Relaxed structures from a DFT study of the coincidence interface of CoAl(110) with Si-terminated 3C-SiC(111)

They can include metastable forms and reference structures, such as a clean host or a free molecule. Learned potentials proposed many of the starting structures, and made any amorphous part.

A slab (Al32C44Co32Si44), relaxed in r2SCAN with the first 22 atoms held:
152
Lattice="0 7.9847 0 -11.2921 0 0 0 0 28.7957" pbc="T T F"
Si 0 0 22.167
Si -3.08 0.726 22.167
Si -6.159 1.452 22.167
Si -9.239 2.178 22.167
Si -1.027 2.904 22.167
Si -4.106 3.629 22.167
Si -7.186 4.355 22.167
Si -10.266 5.081 22.167
Si -2.053 5.807 22.167
Si -5.133 6.533 22.167
Si -8.212 7.259 22.167
C -4.791 0.242 22.796
C -7.87 0.968 22.796
C -10.95 1.694 22.796
C -2.737 2.42 22.796
C -5.817 3.146 22.796
C -8.897 3.871 22.796
C -0.684 4.597 22.796
C -3.764 5.323 22.796
C -6.844 6.049 22.796
C -9.923 6.775 22.796
C -1.711 7.501 22.796
Al -9.83 2.671 6.195
Al -7.001 2.669 6.201
Al -4.184 2.668 6.204
Al -1.368 2.67 6.202
Al -9.834 6.663 6.188
Al -7.003 6.661 6.188
Al -4.179 6.661 6.19
Al -1.365 6.662 6.189
Co -8.416 0.675 6.346
Co -11.248 4.665 6.35
Co -8.415 4.667 6.347
Co -11.248 0.675 6.351
Co -5.589 0.673 6.356
Co -2.775 0.673 6.363
Co -5.589 4.665 6.355
Co -2.776 4.664 6.361
Al -9.829 0.676 8.25
Al -7.004 0.676 8.254
Al -4.183 0.675 8.268
Al -1.364 0.677 8.264
Co -11.246 2.675 8.297
Co -8.417 2.671 8.299
Co -5.59 2.664 8.32
Co -2.78 2.669 8.321
Al -9.833 4.668 8.251
Al -7.003 4.658 8.255
Al -4.182 4.659 8.265
Al -1.365 4.668 8.261
Co -11.248 6.667 8.293
Co -8.416 6.659 8.284
Co -5.588 6.657 8.288
Co -2.77 6.663 8.303
Co -11.238 0.687 10.241
Co -8.414 0.678 10.234
Co -11.256 4.686 10.245
Co -8.417 4.659 10.24
Co -5.594 0.661 10.256
Co -2.775 0.674 10.279
Al -9.835 2.674 10.286
Al -6.996 2.658 10.318
Al -4.194 2.656 10.349
Al -1.387 2.676 10.287
Co -5.58 4.641 10.251
Co -2.776 4.667 10.274
Al -9.838 6.67 10.276
Al -7.002 6.656 10.259
Al -4.16 6.658 10.281
Al -1.35 6.672 10.308
Al -9.812 0.683 12.227
Al -1.324 0.676 12.224
Co -0.069 2.689 12.246
Al -9.839 4.658 12.185
Al -7.012 4.708 12.193
Al -1.348 4.678 12.244
Co -5.537 6.62 12.213
Co -8.407 6.67 12.238
Al -7.027 0.606 12.251
Al -4.221 0.616 12.26
Co -8.448 2.657 12.313
Al -4.189 4.702 12.257
Co -2.838 2.666 12.421
Co -11.198 6.714 12.366
Co -2.703 6.677 12.359
Co -5.623 2.603 12.473
Si -0.913 2.723 14.449
Si -9.152 2.023 14.511
Si -5.141 6.365 14.465
Si -8.176 7.031 14.506
Si -2.994 0.477 14.626
Si -6.059 1.298 14.603
Si -4.048 3.399 14.561
Si -10.258 4.972 14.646
Si -2.07 5.695 14.552
Si -11.217 7.718 14.576
Si -7.16 4.114 14.653
C -4.735 0.075 15.215
C -7.801 0.794 15.173
C -10.875 1.502 15.16
C -2.654 2.237 15.16
C -8.895 3.729 15.243
C -0.688 4.456 15.187
C -3.764 5.158 15.178
C -6.813 5.863 15.217
C -5.762 2.987 15.275
C -9.856 6.633 15.31
C -1.642 7.344 15.286
Si -4.744 0.097 17.111
Si -7.821 0.821 17.084
Si -10.899 1.546 17.077
Si -2.683 2.278 17.093
Si -8.874 3.738 17.133
Si -0.666 4.464 17.095
Si -3.745 5.179 17.088
Si -6.808 5.898 17.109
Si -5.769 3.005 17.153
Si -9.873 6.641 17.158
Si -1.662 7.359 17.151
C -9.537 0.384 17.738
C -1.326 1.104 17.728
C -4.4 1.819 17.731
C -7.499 2.545 17.728
C -10.594 3.273 17.717
C -2.376 4.002 17.714
C -5.444 4.728 17.748
C -3.39 6.895 17.731
C -6.464 7.626 17.721
C -8.518 5.45 17.761
C -0.307 6.171 17.755
Si -9.549 0.402 19.633
Si -1.336 1.125 19.63
Si -4.412 1.843 19.633
Si -7.502 2.57 19.632
Si -10.588 3.298 19.625
Si -2.372 4.024 19.625
Si -5.445 4.751 19.641
Si -8.523 5.473 19.647
Si -0.314 6.197 19.643
Si -3.396 6.922 19.632
Si -6.473 7.652 19.627
C -3.053 0.661 20.233
C -6.135 1.39 20.229
C -9.221 2.123 20.237
C -1.01 2.847 20.235
C -4.084 3.567 20.237
C -7.162 4.29 20.242
C -10.244 5.017 20.241
C -2.035 5.744 20.237
C -5.113 6.474 20.24
C -8.189 7.201 20.239
C -11.268 7.925 20.234

A periodic cell (Al56C44Co56Si44), relaxed in r2SCAN with the first 38 atoms held:
200
Lattice="0 7.9847 0 -11.2921 0 0 0.1708 -0.1294 24.3483" pbc="T T T"
Co -10.932 5.991 0.822
Co -2.536 6.184 0.847
Al -9.543 0.006 0.885
Co -5.301 2.02 0.866
Al -9.455 3.975 0.925
Al -6.695 7.979 0.896
Al -3.918 0.108 0.973
Al -1.098 0.141 0.959
Co -8.066 1.924 0.971
Co -10.937 2.009 1.017
Co -2.522 2.14 1.012
Al -6.583 3.971 0.993
Al -1.021 4.026 0.963
Al -3.808 4.089 0.987
Co -7.868 5.946 0.954
Co -5.194 6.029 1.024
Si 0.104 0.045 22.759
Si -2.944 0.818 22.804
Si -6.07 1.522 22.783
Si -9.134 2.208 22.78
Si -0.865 2.932 22.785
Si -3.974 3.649 22.776
Si -7.078 4.422 22.797
Si -10.122 5.13 22.767
Si -1.915 5.816 22.812
Si -8.123 7.303 22.794
Si -5.025 6.599 22.904
C -8.781 3.946 23.316
C -7.771 1.037 23.418
C -10.834 1.752 23.372
C -2.584 2.525 23.406
C -5.688 3.203 23.443
C -0.516 4.694 23.436
C -9.86 6.858 23.438
C -1.639 7.537 23.423
C -4.68 0.401 23.451
C -6.774 6.158 23.464
C -3.655 5.357 23.576
Co -10.911 0.014 2.93
Co -8.097 0.002 2.937
Co -5.285 0.048 2.941
Co -2.455 0.068 2.947
Al -9.498 2.009 2.916
Al -6.672 2.007 2.922
Al -3.871 2.045 2.938
Al -1.041 2.049 2.937
Co -10.908 4.037 2.925
Co -8.075 3.989 2.925
Al -9.489 6.003 2.853
Al -6.657 6.008 2.947
Al -3.843 6.049 2.946
Al -1.036 6.048 2.871
Co -5.24 4.004 2.964
Co -2.435 4.074 2.967
Al -9.501 0.023 4.914
Al -6.684 0.028 4.929
Al -3.856 0.041 4.935
Al -1.025 0.035 4.921
Co -10.909 2.031 4.929
Co -8.093 2.023 4.931
Co -5.266 2.026 4.94
Co -2.437 2.036 4.941
Al -9.497 4.024 4.914
Al -6.677 4.016 4.93
Al -3.846 4.032 4.942
Al -1.022 4.038 4.926
Co -10.904 6.02 4.905
Co -8.091 6.009 4.921
Co -5.264 6.022 4.939
Co -2.434 6.038 4.927
Co -10.908 0.034 6.92
Co -8.091 0.032 6.921
Co -5.265 0.032 6.927
Co -2.436 0.034 6.927
Al -9.501 2.029 6.927
Al -6.677 2.029 6.93
Al -3.85 2.029 6.936
Al -1.028 2.03 6.932
Co -10.908 4.026 6.922
Co -8.091 4.025 6.923
Co -5.264 4.025 6.926
Co -2.435 4.027 6.926
Al -9.5 6.021 6.917
Al -6.68 6.02 6.924
Al -3.847 6.024 6.926
Al -1.021 6.024 6.918
Al -9.502 0.036 8.919
Al -6.676 0.036 8.914
Al -3.848 0.035 8.917
Al -1.026 0.035 8.922
Co -10.914 2.029 8.935
Co -8.091 2.035 8.922
Co -5.263 2.031 8.928
Co -2.436 2.024 8.94
Al -9.503 4.03 8.919
Al -6.679 4.027 8.916
Al -3.846 4.019 8.919
Al -1.024 4.021 8.921
Co -10.907 6.025 8.919
Co -8.091 6.027 8.92
Co -5.262 6.019 8.915
Co -2.433 6.017 8.911
Co -10.912 0.035 10.914
Co -8.084 0.048 10.882
Co -5.259 0.036 10.877
Co -2.438 0.019 10.894
Al -9.528 2.038 10.94
Al -6.681 2.033 10.945
Co -10.912 4.031 10.907
Co -8.098 4.048 10.888
Co -5.262 4.02 10.888
Co -2.426 4.003 10.891
Al -6.682 6.032 10.938
Al -3.844 6.017 10.918
Al -1.002 6.02 10.933
Al -3.837 2.017 10.978
Al -1.039 2.018 10.999
Al -9.488 6.035 10.963
Al -6.684 4.018 12.844
Al -3.853 4.066 12.849
Al -9.466 0.043 12.876
Al -6.659 0.046 12.882
Al -3.866 -0.029 12.903
Al -1.061 -0.019 12.912
Co -8.207 2.049 12.891
Al -9.488 4.036 12.89
Al -1.031 4.063 12.904
Co -5.245 6.033 12.891
Co -2.375 5.983 12.86
Co -10.981 2.034 13.039
Co -5.296 2.012 12.957
Co -10.836 6.04 13.003
Co -8.046 6.08 13.011
Co -2.462 1.965 13.113
Si -9.027 2.081 15.1
Si -1.965 5.731 15.115
Si -5.971 1.389 15.168
Si -0.867 2.757 15.203
Si -10.183 5.058 15.198
Si -4.999 6.396 15.162
Si -8.038 7.079 15.23
Si -2.884 0.665 15.254
Si -3.976 3.482 15.308
Si -7.074 4.332 15.3
Si -11.109 7.827 15.276
C -4.623 0.158 15.835
C -7.692 0.862 15.82
C -10.766 1.599 15.821
C -8.798 3.818 15.835
C -0.586 4.519 15.822
C -2.582 2.351 15.93
C -5.709 3.094 15.904
C -3.634 5.232 15.876
C -9.757 6.704 15.938
C -1.56 7.425 15.869
C -6.677 5.995 15.966
Si -4.642 0.184 17.746
Si -7.717 0.906 17.733
Si -10.796 1.641 17.737
Si -8.777 3.826 17.737
Si -0.567 4.54 17.727
Si -2.591 2.37 17.798
Si -5.69 3.105 17.787
Si -3.627 5.266 17.763
Si -6.691 6.004 17.812
Si -9.777 6.718 17.798
Si -1.571 7.447 17.763
C -9.44 0.462 18.378
C -1.224 1.185 18.383
C -4.318 1.91 18.389
C -7.409 2.638 18.369
C -10.487 3.367 18.359
C -2.266 4.092 18.398
C -5.334 4.819 18.428
C -8.417 5.532 18.407
C -0.219 6.255 18.38
C -3.289 6.989 18.397
C -6.355 7.725 18.414
Si -9.456 0.488 20.263
Si -1.235 1.214 20.27
Si -4.322 1.929 20.279
Si -7.407 2.659 20.263
Si -10.476 3.387 20.254
Si -2.259 4.109 20.275
Si -5.337 4.844 20.305
Si -8.425 5.556 20.282
Si -0.225 6.277 20.267
Si -3.296 7.013 20.299
Si -6.368 7.744 20.303
C 0.108 0.017 20.878
C -2.953 0.754 20.904
C -6.041 1.483 20.901
C -9.118 2.201 20.877
C -0.894 2.942 20.89
C -3.977 3.657 20.907
C -7.048 4.378 20.91
C -10.147 5.112 20.882
C -1.943 5.819 20.922
C -8.102 7.284 20.907
C -5.005 6.56 20.978

A slab (Al56C44Co56Si44), relaxed in r2SCAN with the first 38 atoms held:
200
Lattice="0 7.9847 0 -11.2921 0 0 0 0 35.36" pbc="T T F"
Si -11.188 0.045 14.159
Si -2.944 0.818 14.203
Si -6.07 1.522 14.183
Si -9.134 2.208 14.18
Si -0.865 2.932 14.185
Si -3.974 3.649 14.175
Si -7.078 4.422 14.197
Si -10.122 5.13 14.166
Si -1.915 5.816 14.211
Si -8.123 7.303 14.193
Si -5.025 6.599 14.303
C -8.781 3.946 14.716
C -7.771 1.037 14.817
C -10.834 1.752 14.771
C -2.584 2.525 14.806
C -5.688 3.203 14.842
C -0.516 4.694 14.835
C -9.86 6.858 14.837
C -1.639 7.537 14.823
C -4.68 0.401 14.851
C -6.774 6.158 14.864
C -3.655 5.357 14.976
Co -5.13 1.89 16.614
Co -10.761 5.861 16.57
Co -2.365 6.054 16.595
Al -6.525 7.849 16.644
Al -9.372 7.861 16.632
Al -0.927 0.012 16.707
Co -7.895 1.794 16.719
Al -9.284 3.845 16.673
Al -6.412 3.841 16.741
Al -0.85 3.896 16.711
Al -3.637 3.96 16.735
Co -7.697 5.817 16.702
Al -3.747 7.963 16.72
Co -10.766 1.88 16.764
Co -2.351 2.011 16.76
Co -5.023 5.899 16.772
Si -2.931 0.623 6.401
Si -9.079 2.042 6.402
Si -3.89 3.538 6.429
Si -8.119 7.158 6.406
Si -1.946 5.678 6.541
Si -10.08 4.989 6.57
Si -6.031 1.329 6.992
Si -0.891 2.781 6.991
Si -7.038 4.227 6.977
Si -4.977 6.419 6.999
Si -11.159 7.863 7.003
C -4.642 0.182 7.238
C -7.741 0.87 7.227
C -10.798 1.626 7.226
C -2.603 2.33 7.234
C -5.64 3.074 7.199
C -8.757 3.775 7.21
C -0.531 4.52 7.185
C -6.716 5.978 7.21
C -1.585 7.407 7.209
C -3.638 5.247 7.268
C -9.798 6.708 7.255
Si -7.73 0.91 9.145
Si -2.598 2.368 9.139
Si -8.751 3.813 9.136
Si -0.548 4.549 9.138
Si -1.578 7.449 9.148
Si -4.648 0.19 9.195
Si -10.806 1.646 9.181
Si -5.671 3.101 9.182
Si -3.629 5.274 9.171
Si -6.709 6.001 9.182
Si -9.794 6.72 9.159
C -9.448 0.458 9.767
C -1.241 1.186 9.776
C -4.31 1.919 9.777
C -7.393 2.634 9.771
C -10.468 3.372 9.756
C -2.266 4.093 9.762
C -5.341 4.819 9.802
C -8.427 5.542 9.764
C -0.223 6.258 9.773
C -3.289 6.997 9.794
C -6.37 7.712 9.806
Si -9.458 0.486 11.667
Si -1.244 1.214 11.67
Si -4.316 1.933 11.686
Si -7.401 2.657 11.669
Si -10.469 3.39 11.663
Si -2.26 4.109 11.664
Si -5.342 4.843 11.701
Si -8.427 5.563 11.673
Si -0.226 6.278 11.668
Si -3.292 7.016 11.708
Si -6.375 7.735 11.709
C -11.186 0.019 12.266
C -2.956 0.756 12.3
C -6.036 1.478 12.287
C -9.115 2.199 12.267
C -0.894 2.943 12.272
C -3.977 3.661 12.293
C -7.053 4.381 12.295
C -10.145 5.116 12.27
C -1.943 5.818 12.309
C -8.105 7.285 12.298
C -5.005 6.558 12.364
Al -9.318 5.874 18.6
Al -0.865 5.918 18.618
Al -9.327 1.879 18.663
Al -6.502 1.877 18.669
Al -3.7 1.915 18.687
Al -0.871 1.92 18.684
Co -10.737 3.908 18.672
Co -7.904 3.86 18.672
Co -5.07 3.875 18.712
Co -2.265 3.944 18.714
Al -6.485 5.879 18.695
Al -3.673 5.919 18.693
Co -10.741 7.87 18.676
Co -7.926 7.856 18.685
Co -5.114 7.903 18.689
Co -2.285 7.923 18.694
Co -10.738 1.902 20.674
Co -7.922 1.893 20.676
Co -5.096 1.897 20.685
Co -2.267 1.906 20.687
Al -9.326 3.894 20.661
Al -6.506 3.887 20.677
Al -3.676 3.902 20.69
Al -0.851 3.909 20.673
Co -10.734 5.891 20.652
Co -7.92 5.879 20.668
Co -5.093 5.892 20.687
Co -2.265 5.908 20.673
Al -9.33 7.878 20.661
Al -6.514 7.883 20.676
Al -3.687 7.895 20.683
Al -0.854 7.889 20.668
Al -9.328 1.899 22.671
Al -6.508 1.898 22.676
Al -3.682 1.9 22.679
Al -0.856 1.901 22.674
Co -10.737 3.897 22.665
Co -7.919 3.894 22.669
Co -5.094 3.896 22.672
Co -2.266 3.899 22.67
Al -9.33 5.89 22.665
Al -6.509 5.89 22.673
Al -3.678 5.895 22.676
Al -0.853 5.894 22.667
Co -10.737 7.888 22.663
Co -7.92 7.885 22.665
Co -5.096 7.887 22.672
Co -2.267 7.889 22.67
Co -10.738 1.9 24.659
Co -7.917 1.899 24.66
Co -5.094 1.9 24.662
Co -2.269 1.9 24.66
Al -9.328 3.896 24.675
Al -6.506 3.896 24.677
Al -3.681 3.896 24.678
Al -0.856 3.896 24.676
Co -10.739 5.892 24.657
Co -7.918 5.892 24.658
Co -5.094 5.892 24.66
Co -2.268 5.892 24.659
Al -9.328 7.888 24.674
Al -6.507 7.887 24.676
Al -3.681 7.888 24.677
Al -0.857 7.888 24.675
Co -10.739 3.895 26.643
Co -7.917 3.896 26.643
Co -5.093 3.896 26.644
Co -2.269 3.895 26.644
Co -10.739 7.888 26.643
Co -7.917 7.888 26.643
Co -5.094 7.888 26.644
Co -2.269 7.888 26.643
Al -9.328 1.899 26.677
Al -6.505 1.899 26.678
Al -3.681 1.9 26.678
Al -0.858 1.9 26.677
Al -9.328 5.892 26.676
Al -6.505 5.892 26.677
Al -3.681 5.892 26.677
Al -0.858 5.892 26.676
Co -10.739 1.9 28.579
Co -7.916 1.9 28.58
Co -5.093 1.9 28.58
Co -2.27 1.899 28.58
Co -10.739 5.892 28.579
Co -7.917 5.893 28.579
Co -5.093 5.892 28.579
Co -2.27 5.892 28.579
Al -9.328 3.896 28.758
Al -6.505 3.896 28.758
Al -3.681 3.896 28.758
Al -0.858 3.896 28.758
Al -9.328 7.888 28.757
Al -6.505 7.888 28.758
Al -3.681 7.888 28.757
Al -0.858 7.888 28.757

A slab (Al56C44Co56Si44, net moment 2.3 μB), relaxed in r2SCAN with the first 38 atoms held:
200
Lattice="0 7.9847 0 -11.2921 0 0 0 0 35.36" pbc="T T F"
Si -11.188 0.045 14.159
Si -2.944 0.818 14.203
Si -6.07 1.522 14.183
Si -9.134 2.208 14.18
Si -0.865 2.932 14.185
Si -3.974 3.649 14.175
Si -7.078 4.422 14.197
Si -10.122 5.13 14.166
Si -1.915 5.816 14.211
Si -8.123 7.303 14.193
Si -5.025 6.599 14.303
C -8.781 3.946 14.716
C -7.771 1.037 14.817
C -10.834 1.752 14.771
C -2.584 2.525 14.806
C -5.688 3.203 14.842
C -0.516 4.694 14.835
C -9.86 6.858 14.837
C -1.639 7.537 14.823
C -4.68 0.401 14.851
C -6.774 6.158 14.864
C -3.655 5.357 14.976
Co -5.13 1.89 16.614
Co -10.761 5.861 16.57
Co -2.365 6.054 16.595
Al -6.525 7.849 16.644
Al -9.372 7.861 16.632
Al -0.927 0.012 16.707
Co -7.895 1.794 16.719
Al -9.284 3.845 16.673
Al -6.412 3.841 16.741
Al -0.85 3.896 16.711
Al -3.637 3.96 16.735
Co -7.697 5.817 16.702
Al -3.747 7.963 16.72
Co -10.766 1.88 16.764
Co -2.351 2.011 16.76
Co -5.023 5.899 16.772
Si -2.929 0.619 6.664
Si -5.999 1.348 6.67
Si -9.078 2.069 6.659
Si -0.869 2.793 6.652
Si -3.949 3.527 6.659
Si -7.024 4.25 6.658
Si -10.111 4.974 6.651
Si -1.897 5.707 6.656
Si -4.977 6.436 6.659
Si -8.056 7.157 6.659
Si -11.141 7.88 6.656
C -4.643 0.17 7.285
C -7.718 0.893 7.275
C -10.799 1.619 7.26
C -2.59 2.346 7.261
C -5.665 3.075 7.274
C -8.746 3.798 7.257
C -0.539 4.52 7.256
C -3.616 5.254 7.263
C -6.695 5.977 7.265
C -9.778 6.699 7.258
C -1.566 7.429 7.272
Si -4.649 0.194 9.18
Si -7.725 0.918 9.172
Si -10.808 1.645 9.157
Si -2.597 2.373 9.159
Si -5.671 3.103 9.17
Si -8.752 3.823 9.155
Si -0.544 4.545 9.153
Si -3.621 5.279 9.165
Si -6.699 6.001 9.165
Si -9.785 6.723 9.158
Si -1.575 7.454 9.169
C -9.448 0.458 9.778
C -1.235 1.193 9.78
C -4.311 1.919 9.791
C -7.389 2.645 9.783
C -10.47 3.368 9.771
C -2.262 4.094 9.778
C -5.335 4.826 9.796
C -8.417 5.544 9.78
C -0.215 6.266 9.778
C -3.29 6.996 9.808
C -6.364 7.716 9.806
Si -9.457 0.485 11.666
Si -1.239 1.219 11.67
Si -4.317 1.936 11.68
Si -7.396 2.665 11.672
Si -10.47 3.388 11.663
Si -2.259 4.11 11.668
Si -5.338 4.851 11.692
Si -8.424 5.565 11.67
Si -0.221 6.284 11.668
Si -3.295 7.018 11.708
Si -6.37 7.739 11.704
C -11.182 0.022 12.275
C -2.952 0.763 12.307
C -6.035 1.481 12.297
C -9.109 2.202 12.276
C -0.894 2.944 12.284
C -3.977 3.664 12.298
C -7.049 4.39 12.303
C -10.144 5.116 12.279
C -1.941 5.821 12.317
C -8.1 7.286 12.305
C -5.005 6.561 12.372
Al -9.325 5.87 18.627
Al -0.865 5.914 18.639
Al -9.325 1.875 18.682
Al -6.496 1.877 18.688
Al -3.709 1.91 18.709
Al -0.867 1.915 18.709
Co -10.735 3.901 18.678
Co -7.9 3.864 18.672
Co -5.06 3.89 18.717
Co -2.267 3.93 18.711
Al -6.483 5.868 18.743
Al -3.665 5.92 18.731
Co -7.921 7.841 18.676
Co -10.742 7.868 18.681
Co -5.119 7.889 18.694
Co -2.286 7.926 18.693
Co -10.735 1.897 20.697
Co -7.921 1.89 20.693
Co -5.098 1.895 20.705
Co -2.266 1.899 20.712
Al -9.326 3.889 20.683
Al -6.503 3.885 20.703
Al -3.673 3.898 20.716
Al -0.852 3.901 20.694
Co -10.736 5.886 20.672
Co -7.924 5.873 20.694
Co -5.089 5.889 20.727
Co -2.258 5.902 20.697
Al -9.328 7.874 20.681
Al -6.513 7.878 20.699
Al -3.685 7.892 20.706
Al -0.855 7.887 20.69
Al -9.328 1.894 22.705
Al -6.508 1.893 22.712
Al -3.679 1.893 22.716
Al -0.855 1.894 22.709
Co -10.736 3.894 22.692
Co -7.918 3.89 22.698
Co -5.092 3.885 22.707
Co -2.264 3.893 22.702
Al -9.329 5.885 22.703
Al -6.507 5.885 22.712
Al -3.676 5.889 22.716
Al -0.853 5.888 22.705
Co -10.737 7.88 22.689
Co -7.92 7.881 22.692
Co -5.095 7.888 22.704
Co -2.266 7.879 22.701
Co -10.737 1.893 24.702
Co -7.917 1.891 24.703
Co -5.093 1.893 24.711
Co -2.267 1.892 24.705
Al -9.327 3.89 24.707
Al -6.506 3.889 24.71
Al -3.679 3.889 24.711
Al -0.855 3.89 24.708
Co -10.737 5.885 24.704
Co -7.917 5.889 24.703
Co -5.093 5.885 24.705
Co -2.266 5.884 24.707
Al -9.328 7.881 24.706
Al -6.505 7.882 24.709
Al -3.679 7.881 24.71
Al -0.856 7.881 24.707
Al -9.327 1.893 26.749
Al -6.503 1.893 26.75
Al -0.857 1.892 26.749
Co -10.738 3.887 26.681
Co -7.916 3.889 26.68
Co -5.092 3.891 26.682
Co -2.268 3.887 26.682
Al -9.327 5.885 26.749
Al -6.505 5.885 26.749
Al -3.679 5.885 26.75
Al -0.856 5.885 26.749
Co -10.738 7.883 26.681
Co -7.916 7.883 26.682
Co -5.093 7.879 26.682
Co -2.268 7.882 26.682
Al -3.681 1.892 26.75
Co -10.738 1.891 28.735
Co -7.916 1.895 28.736
Co -5.092 1.891 28.735
Co -2.268 1.893 28.736
Co -10.738 5.886 28.735
Co -7.916 5.883 28.735
Co -5.092 5.886 28.737
Co -2.268 5.884 28.736
Al -9.328 3.889 28.759
Al -6.503 3.889 28.759
Al -3.681 3.889 28.76
Al -0.856 3.889 28.76
Al -9.326 7.881 28.76
Al -6.505 7.881 28.76
Al -3.68 7.881 28.76
Al -0.857 7.881 28.76

A slab (Al56C44Co56Si44), relaxed in r2SCAN with the first 38 atoms held:
200
Lattice="0 7.9847 0 -11.2921 0 0 0 0 35.5033" pbc="T T F"
Si -11.188 0.045 16.415
Si -6.07 1.522 16.439
Si -9.134 2.208 16.436
Si -0.865 2.932 16.441
Si -3.974 3.649 16.432
Si -10.122 5.13 16.423
Si -8.123 7.303 16.45
Si -2.944 0.818 16.46
Si -7.078 4.422 16.453
Si -1.915 5.816 16.468
Si -5.025 6.599 16.56
C -10.834 1.752 17.028
C -8.781 3.946 16.972
C -4.68 0.401 17.107
C -7.771 1.037 17.074
C -2.584 2.525 17.062
C -5.688 3.203 17.099
C -0.516 4.694 17.092
C -6.774 6.158 17.12
C -9.86 6.858 17.094
C -1.639 7.537 17.079
C -3.655 5.357 17.232
Co -10.761 5.861 18.827
Co -5.13 1.89 18.87
Al -9.284 3.845 18.93
Co -2.365 6.054 18.852
Al -6.525 7.849 18.901
Al -9.372 7.861 18.889
Al -0.927 0.012 18.963
Co -7.895 1.794 18.975
Co -10.766 1.88 19.021
Co -2.351 2.011 19.016
Al -6.412 3.841 18.997
Al -0.85 3.896 18.967
Al -3.637 3.96 18.991
Co -7.697 5.817 18.959
Co -5.023 5.899 19.028
Al -3.747 7.963 18.977
Al -3.93 3.86 6.291
Al -6.733 3.954 6.274
Al -6.707 7.752 6.394
Al -9.549 3.749 6.452
Al -1.05 3.809 6.485
Al -9.48 7.834 6.478
Co -5.177 5.916 6.631
Co -2.42 5.86 6.612
Al -1.108 7.881 6.605
Al -3.896 7.956 6.567
Co -5.533 1.823 6.666
Co -8.073 1.889 6.748
Co -10.872 5.74 6.748
Co -8.122 5.857 6.898
Co -10.899 1.649 7.375
Co -2.645 2.157 7.421
Si -5.997 1.374 8.803
Si -9.004 2.093 8.819
Si -10.141 5.066 8.815
Si -1.916 5.713 8.793
Si -4.989 6.374 8.834
Si -3.973 3.505 8.926
Si -7.078 4.357 8.856
Si -8.039 7.065 8.898
Si -2.93 0.566 9.014
Si -0.874 2.806 8.958
Si -11.112 7.871 8.962
C -4.661 0.129 9.524
C -7.694 0.851 9.483
C -10.764 1.637 9.495
C -2.597 2.32 9.535
C -5.704 3.1 9.498
C -8.78 3.83 9.49
C -0.559 4.541 9.503
C -3.608 5.226 9.529
C -6.668 5.983 9.624
C -9.773 6.718 9.593
C -1.55 7.401 9.555
Si -4.663 0.172 11.421
Si -7.72 0.906 11.395
Si -10.796 1.653 11.4
Si -2.603 2.363 11.432
Si -5.688 3.109 11.402
Si -8.765 3.831 11.386
Si -0.552 4.548 11.401
Si -3.623 5.263 11.418
Si -1.569 7.434 11.444
Si -6.69 5.995 11.465
Si -9.783 6.723 11.455
C -9.447 0.469 12.032
C -1.228 1.189 12.024
C -4.323 1.909 12.027
C -7.401 2.64 12.012
C -10.477 3.371 12.018
C -2.262 4.081 12.038
C -5.33 4.813 12.075
C -8.419 5.536 12.06
C -0.216 6.257 12.056
C -3.292 6.985 12.062
C -6.367 7.717 12.08
Si -9.458 0.491 13.921
Si -1.239 1.217 13.923
Si -4.323 1.93 13.928
Si -7.402 2.66 13.913
Si -10.471 3.388 13.913
Si -2.259 4.104 13.927
Si -8.425 5.557 13.937
Si -0.223 6.277 13.935
Si -5.336 4.841 13.956
Si -3.298 7.01 13.961
Si -6.373 7.741 13.965
C -11.186 0.021 14.532
C -9.113 2.203 14.53
C -0.892 2.942 14.541
C -10.146 5.113 14.54
C -2.955 0.755 14.555
C -6.04 1.482 14.553
C -3.976 3.655 14.558
C -7.047 4.378 14.562
C -1.944 5.815 14.575
C -5.007 6.557 14.633
C -8.106 7.285 14.564
Al -9.327 1.88 20.921
Al -6.502 1.878 20.926
Al -3.7 1.915 20.943
Al -0.87 1.92 20.941
Co -10.737 3.907 20.928
Co -7.904 3.86 20.928
Al -9.319 5.874 20.858
Al -0.865 5.918 20.876
Co -10.741 7.87 20.932
Co -7.926 7.858 20.94
Co -5.115 7.903 20.944
Co -2.284 7.924 20.95
Co -5.07 3.875 20.967
Co -2.265 3.944 20.969
Al -6.486 5.879 20.952
Al -3.673 5.92 20.951
Co -10.738 1.902 22.927
Co -7.922 1.893 22.929
Co -5.096 1.897 22.938
Co -2.267 1.906 22.94
Al -9.326 3.895 22.921
Al -6.507 3.887 22.937
Al -3.676 3.903 22.949
Al -0.851 3.91 22.932
Co -10.734 5.891 22.905
Co -7.92 5.879 22.921
Co -5.093 5.892 22.939
Co -2.265 5.908 22.927
Al -9.33 7.878 22.92
Al -6.514 7.883 22.935
Al -3.686 7.896 22.942
Al -0.854 7.889 22.927
Al -9.328 1.899 24.933
Al -6.507 1.898 24.938
Al -3.682 1.9 24.941
Al -0.856 1.901 24.936
Co -10.737 3.897 24.917
Co -7.919 3.894 24.921
Co -5.094 3.896 24.926
Co -2.266 3.899 24.924
Al -9.33 5.89 24.927
Al -6.509 5.89 24.935
Al -3.678 5.895 24.938
Al -0.853 5.895 24.929
Co -10.737 7.889 24.915
Co -7.92 7.886 24.918
Co -5.096 7.887 24.925
Co -2.267 7.89 24.923
Co -10.738 1.9 26.904
Co -7.917 1.899 26.905
Co -5.094 1.9 26.908
Co -2.269 1.9 26.906
Al -9.328 3.896 26.935
Al -6.506 3.896 26.938
Al -3.681 3.897 26.938
Al -0.856 3.897 26.936
Co -10.738 5.893 26.9
Co -7.919 5.892 26.902
Co -5.094 5.892 26.904
Co -2.267 5.892 26.904
Al -9.328 7.888 26.934
Al -6.506 7.887 26.937
Al -3.681 7.888 26.938
Al -0.857 7.889 26.935
Co -10.738 3.896 28.838
Co -7.918 3.897 28.839
Co -5.094 3.896 28.84
Co -2.269 3.895 28.839
Co -10.738 7.889 28.837
Co -7.917 7.89 28.838
Co -5.093 7.889 28.839
Co -2.268 7.888 28.839
Al -9.328 1.9 29.02
Al -6.506 1.9 29.021
Al -3.681 1.9 29.02
Al -0.857 1.9 29.02
Al -9.328 5.893 29.016
Al -6.506 5.893 29.016
Al -3.681 5.892 29.017
Al -0.857 5.892 29.016
